Relaxed structures: Pt3Sn(111) on SnO2(100) (rutile structure)

The metal film is strained to fit the substrate, and the learned potential PET-MAD placed it. DFT then relaxed the substrate's upper half and the film's two nearest planes, with the rest of the film rigid.

The interface (56 O, 48 Pt and 44 Sn atoms), relaxed in r2SCAN+rVV10:
148
Lattice="-4.746 3.1974 0 -9.4919 -15.9872 0 0 0 29.1547" pbc="T T F"
O -8.821 -14.388 5.5
O -8.821 -11.191 5.5
O -8.82 -7.993 5.5
O -8.82 -4.796 5.5
O -4.074 -4.796 5.5
O -4.074 -1.598 5.5
O -4.074 1.599 5.5
Sn -14.175 -12.789 6.531
Sn -9.429 -12.789 6.531
Sn -9.429 -9.592 6.531
Sn -9.429 -6.395 6.531
Sn -4.683 -6.394 6.531
Sn -4.683 -3.197 6.531
Sn -4.683 0 6.531
O -10.537 -14.388 7.392
O -10.537 -11.191 7.392
O -10.537 -7.993 7.392
O -5.791 -7.993 7.392
O -5.791 -4.796 7.392
O -5.791 -1.599 7.392
O -1.045 -1.599 7.392
O -12.835 -12.79 8.046
O -8.089 -12.79 8.046
O -8.089 -9.592 8.046
O -8.089 -6.395 8.046
O -8.089 -3.197 8.046
O -3.343 -3.197 8.046
O -3.343 0 8.046
Sn -11.866 -11.191 8.936
Sn -7.12 -11.191 8.936
Sn -7.12 -7.994 8.936
Sn -7.12 -4.796 8.936
Sn -7.12 -1.599 8.936
Sn -2.374 -1.599 8.936
Sn -2.374 1.599 8.936
O -10.943 -12.79 9.857
O -10.943 -9.592 9.857
O -6.197 -9.592 9.857
O -6.197 -6.395 9.857
O -6.197 -3.197 9.857
O -6.197 0 9.857
O -1.451 0 9.857
O -8.557 -14.356 10.428
O -8.559 -11.198 10.425
O -8.552 -7.994 10.418
O -8.542 -4.809 10.426
O -3.809 -4.798 10.421
O -3.789 1.601 10.411
O -3.779 -1.623 10.484
Sn -14.195 -12.762 11.308
Sn -9.498 -9.589 11.327
Sn -9.517 -6.406 11.331
Sn -4.743 -6.415 11.333
Sn -4.765 -0.002 11.289
Sn -9.527 -12.77 11.365
Sn -4.819 -3.238 11.352
O -1.006 -1.566 12.027
O -10.527 -11.163 12.148
O -10.503 -8.005 12.148
O -5.786 -4.855 12.137
O -10.466 -14.413 12.237
O -5.745 -8.002 12.157
O -5.711 -1.586 12.254
O -12.853 -12.783 12.902
O -8.103 -12.762 12.882
O -8.097 -9.608 12.862
O -8.116 -6.441 12.867
O -3.413 -3.278 12.86
O -8.073 -3.212 12.87
O -3.466 0.092 12.88
Sn -2.46 -1.589 13.358
Sn -7.069 -11.181 13.749
Sn -11.843 -11.142 13.748
Sn -7.093 -8.025 13.74
Sn -7.126 -4.862 13.713
Sn -11.785 -14.345 13.829
Sn -7.047 -1.65 13.853
O -10.572 -12.682 14.333
O -5.857 -9.598 14.333
O -10.584 -9.54 14.396
O -5.893 -6.467 14.407
O -5.84 -3.368 14.355
O -6.096 0.23 14.389
O -1.478 -0.211 14.494
Sn -5.504 1.441 16.031
Sn -10.108 -12.326 16.317
Sn -10.199 -6.464 16.342
Sn -5.474 -3.896 16.321
Pt -7.967 -2.259 16.34
Pt -12.622 -13.55 16.384
Pt -7.817 -11.046 16.449
Pt -12.545 -10.74 16.379
Pt -7.939 -8.044 16.375
Pt -7.886 -5.147 16.411
Pt -10.306 -9.421 16.472
Pt -5.658 -6.718 16.489
Pt -10.193 -15.022 16.758
Pt -3.09 -2.812 16.821
Pt -5.525 -1.258 16.809
Pt -3.133 -0.143 16.838
Sn -8.573 -9.47 18.721
Sn -8.618 -3.888 18.728
Pt -10.975 -13.375 18.878
Sn -13.298 -11.839 18.881
Pt -10.915 -10.626 18.946
Pt -6.215 -8.299 18.876
Pt -10.93 -7.858 18.865
Pt -8.576 -6.653 18.946
Pt -6.185 -5.523 18.942
Pt -8.561 -12.272 18.971
Pt -3.809 -4.357 19.019
Pt -6.233 -2.792 18.99
Sn -3.875 -1.485 19.038
Pt -3.87 1.424 18.993
Pt -1.486 -0.239 19.076
Pt -6.197 0.14 19.053
Pt -9.332 -13.666 21.32
Pt -11.705 -12.067 21.32
Pt -9.332 -10.868 21.32
Pt -6.959 -9.669 21.32
Sn -11.705 -9.269 21.32
Pt -9.332 -8.07 21.32
Sn -6.959 -6.871 21.32
Pt -4.586 -5.672 21.32
Pt -9.332 -5.272 21.32
Pt -6.959 -4.073 21.32
Pt -4.586 -2.874 21.32
Pt -2.213 -1.675 21.32
Sn -6.959 -1.275 21.32
Pt -4.586 -0.077 21.32
Sn -2.213 1.123 21.32
Pt -4.586 2.721 21.32
Pt -10.123 -14.998 23.635
Pt -12.496 -13.399 23.635
Sn -10.123 -12.2 23.635
Pt -7.75 -11.001 23.635
Pt -12.496 -10.601 23.635
Pt -10.123 -9.402 23.635
Pt -7.75 -8.203 23.635
Pt -5.377 -7.004 23.635
Sn -10.123 -6.605 23.635
Pt -7.75 -5.406 23.635
Sn -5.377 -4.207 23.635
Pt -3.004 -3.008 23.635
Pt -7.75 -2.608 23.635
Pt -5.377 -1.409 23.635
Pt -3.004 -0.21 23.635
Sn -5.377 1.389 23.635

The strained film alone (48 Pt and 16 Sn atoms), relaxed in r2SCAN+rVV10:
64
Lattice="-4.746 3.1974 0 -9.4919 -15.9872 0 0 0 29.1547" pbc="T T F"
Sn -10.094 -12.078 16.308
Sn -10.09 -6.483 16.314
Sn -5.346 -4.083 16.3
Sn -5.345 1.51 16.309
Pt -10.153 -14.938 16.617
Pt -12.456 -13.232 16.636
Pt -7.711 -10.839 16.644
Pt -12.578 -10.449 16.622
Pt -10.149 -9.345 16.632
Pt -5.394 -6.944 16.618
Pt -7.703 -5.242 16.63
Pt -2.962 -2.843 16.632
Pt -7.827 -2.449 16.612
Pt -5.407 -1.35 16.624
Pt -3.087 -0.054 16.642
Pt -7.822 -8.056 16.668
Sn -13.326 -11.883 18.882
Sn -8.584 -9.488 18.918
Sn -8.583 -3.884 18.879
Sn -3.834 -1.494 18.892
Pt -10.897 -13.498 18.967
Pt -8.561 -12.239 18.97
Pt -10.965 -10.717 18.978
Pt -6.217 -8.315 18.974
Pt -10.895 -7.904 18.97
Pt -8.563 -6.635 18.966
Pt -6.153 -5.503 18.966
Pt -3.814 -4.248 18.966
Pt -6.213 -2.721 18.98
Pt -1.467 -0.32 18.976
Pt -6.152 0.092 18.968
Pt -3.815 1.349 18.97
Pt -9.332 -13.666 21.32
Pt -11.705 -12.067 21.32
Pt -9.332 -10.868 21.32
Pt -6.959 -9.669 21.32
Sn -11.705 -9.269 21.32
Pt -9.332 -8.07 21.32
Sn -6.959 -6.871 21.32
Pt -4.586 -5.672 21.32
Pt -9.332 -5.272 21.32
Pt -6.959 -4.073 21.32
Pt -4.586 -2.874 21.32
Pt -2.213 -1.675 21.32
Sn -6.959 -1.275 21.32
Pt -4.586 -0.077 21.32
Sn -2.213 1.123 21.32
Pt -4.586 2.721 21.32
Pt -10.123 -14.998 23.635
Pt -12.496 -13.399 23.635
Sn -10.123 -12.2 23.635
Pt -7.75 -11.001 23.635
Pt -12.496 -10.601 23.635
Pt -10.123 -9.402 23.635
Pt -7.75 -8.203 23.635
Pt -5.377 -7.004 23.635
Sn -10.123 -6.605 23.635
Pt -7.75 -5.406 23.635
Sn -5.377 -4.207 23.635
Pt -3.004 -3.008 23.635
Pt -7.75 -2.608 23.635
Pt -5.377 -1.409 23.635
Pt -3.004 -0.21 23.635
Sn -5.377 1.389 23.635

The substrate's slab alone (56 O and 28 Sn atoms), relaxed in r2SCAN+rVV10:
84
Lattice="-4.746 3.1974 0 -9.4919 -15.9872 0 0 0 29.1547" pbc="T T F"
O -8.821 -14.388 5.5
O -8.821 -11.191 5.5
O -8.82 -7.993 5.5
O -8.82 -4.796 5.5
O -4.074 -4.796 5.5
O -4.074 -1.598 5.5
O -4.074 1.599 5.5
Sn -14.175 -12.789 6.531
Sn -9.429 -12.789 6.531
Sn -9.429 -9.592 6.531
Sn -9.429 -6.395 6.531
Sn -4.683 -6.394 6.531
Sn -4.683 -3.197 6.531
Sn -4.683 0 6.531
O -10.537 -14.388 7.392
O -10.537 -11.191 7.392
O -10.537 -7.993 7.392
O -5.791 -7.993 7.392
O -5.791 -4.796 7.392
O -5.791 -1.599 7.392
O -1.045 -1.599 7.392
O -12.835 -12.79 8.046
O -8.089 -12.79 8.046
O -8.089 -9.592 8.046
O -8.089 -6.395 8.046
O -8.089 -3.197 8.046
O -3.343 -3.197 8.046
O -3.343 0 8.046
Sn -11.866 -11.191 8.936
Sn -7.12 -11.191 8.936
Sn -7.12 -7.994 8.936
Sn -7.12 -4.796 8.936
Sn -7.12 -1.599 8.936
Sn -2.374 -1.599 8.936
Sn -2.374 1.599 8.936
O -10.943 -12.79 9.857
O -10.943 -9.592 9.857
O -6.197 -9.592 9.857
O -6.197 -6.395 9.857
O -6.197 -3.197 9.857
O -6.197 0 9.857
O -1.451 0 9.857
O -8.57 -14.389 10.386
O -8.57 -11.191 10.386
O -8.57 -7.994 10.386
O -8.57 -4.796 10.386
O -3.824 -4.796 10.386
O -3.824 -1.599 10.386
O -3.824 1.599 10.386
Sn -9.493 -12.79 11.308
Sn -9.493 -9.592 11.308
Sn -9.493 -6.395 11.308
Sn -4.747 -6.395 11.308
Sn -4.747 -3.197 11.308
Sn -4.747 0 11.308
Sn -0.001 0 11.308
O -10.462 -14.389 12.197
O -10.462 -11.191 12.197
O -10.462 -7.994 12.197
O -5.716 -7.994 12.197
O -5.716 -4.796 12.197
O -5.716 -1.599 12.197
O -0.97 -1.599 12.197
O -12.91 -12.79 12.85
O -8.164 -12.79 12.85
O -8.164 -9.592 12.85
O -8.164 -6.395 12.85
O -8.164 -3.197 12.85
O -3.418 -3.197 12.85
O -3.418 0 12.85
Sn -11.802 -14.389 13.711
Sn -11.802 -11.191 13.711
Sn -7.056 -11.191 13.711
Sn -7.056 -7.994 13.711
Sn -7.056 -4.796 13.711
Sn -7.056 -1.599 13.711
Sn -2.31 -1.599 13.711
O -11.195 -12.79 14.743
O -11.195 -9.592 14.743
O -6.449 -9.592 14.743
O -6.449 -6.395 14.743
O -6.449 -3.198 14.743
O -6.449 0 14.743
O -1.703 0 14.743

The strained film alone (48 Pt and 16 Sn atoms), relaxed in r2SCAN+rVV10:
64
Lattice="-4.746 3.1974 0 -9.4919 -15.9872 0 0 0 29.1547" pbc="T T F"
Sn -9.387 -12.136 16.589
Sn -9.387 -6.541 16.589
Sn -4.641 -4.143 16.589
Sn -4.641 1.453 16.589
Pt -9.389 -14.935 16.922
Pt -11.76 -13.334 16.926
Pt -7.014 -10.936 16.926
Pt -11.772 -10.539 16.933
Pt -9.389 -9.339 16.922
Pt -7.026 -8.141 16.933
Pt -4.643 -6.941 16.922
Pt -7.014 -5.34 16.926
Pt -2.268 -2.942 16.926
Pt -7.026 -2.546 16.933
Pt -4.643 -1.346 16.922
Pt -2.28 -0.148 16.933
Pt -10.16 -13.53 19.25
Sn -12.54 -11.937 19.193
Sn -7.794 -9.539 19.193
Pt -10.16 -7.934 19.25
Pt -5.414 -5.536 19.25
Sn -7.794 -3.943 19.193
Sn -3.048 -1.545 19.193
Pt -5.414 0.059 19.25
Pt -7.798 -12.327 19.257
Pt -10.161 -10.749 19.259
Pt -5.415 -8.351 19.259
Pt -7.798 -6.731 19.257
Pt -3.052 -4.333 19.257
Pt -5.415 -2.755 19.259
Pt -0.669 -0.357 19.259
Pt -3.052 1.262 19.257
Sn -10.942 -14.923 21.605
Pt -8.569 -13.724 21.605
Pt -13.315 -13.324 21.605
Pt -10.942 -12.125 21.605
Pt -8.569 -10.926 21.605
Pt -6.196 -9.727 21.605
Sn -10.942 -9.327 21.605
Pt -8.569 -8.129 21.605
Sn -6.196 -6.929 21.605
Pt -3.823 -5.73 21.605
Pt -8.569 -5.331 21.605
Pt -6.196 -4.132 21.605
Pt -3.823 -2.933 21.605
Pt -1.45 -1.734 21.605
Sn -6.196 -1.334 21.605
Pt -3.823 -0.135 21.605
Pt -9.36 -15.056 23.92
Pt -11.733 -13.458 23.92
Sn -9.36 -12.258 23.92
Pt -6.987 -11.059 23.92
Pt -11.732 -10.66 23.92
Pt -9.36 -9.461 23.92
Pt -6.987 -8.262 23.92
Pt -4.614 -7.063 23.92
Sn -9.36 -6.663 23.92
Pt -6.987 -5.464 23.92
Sn -4.614 -4.265 23.92
Pt -2.241 -3.066 23.92
Pt -6.987 -2.666 23.92
Pt -4.614 -1.467 23.92
Pt -2.241 -0.268 23.92
Sn -4.614 1.331 23.92
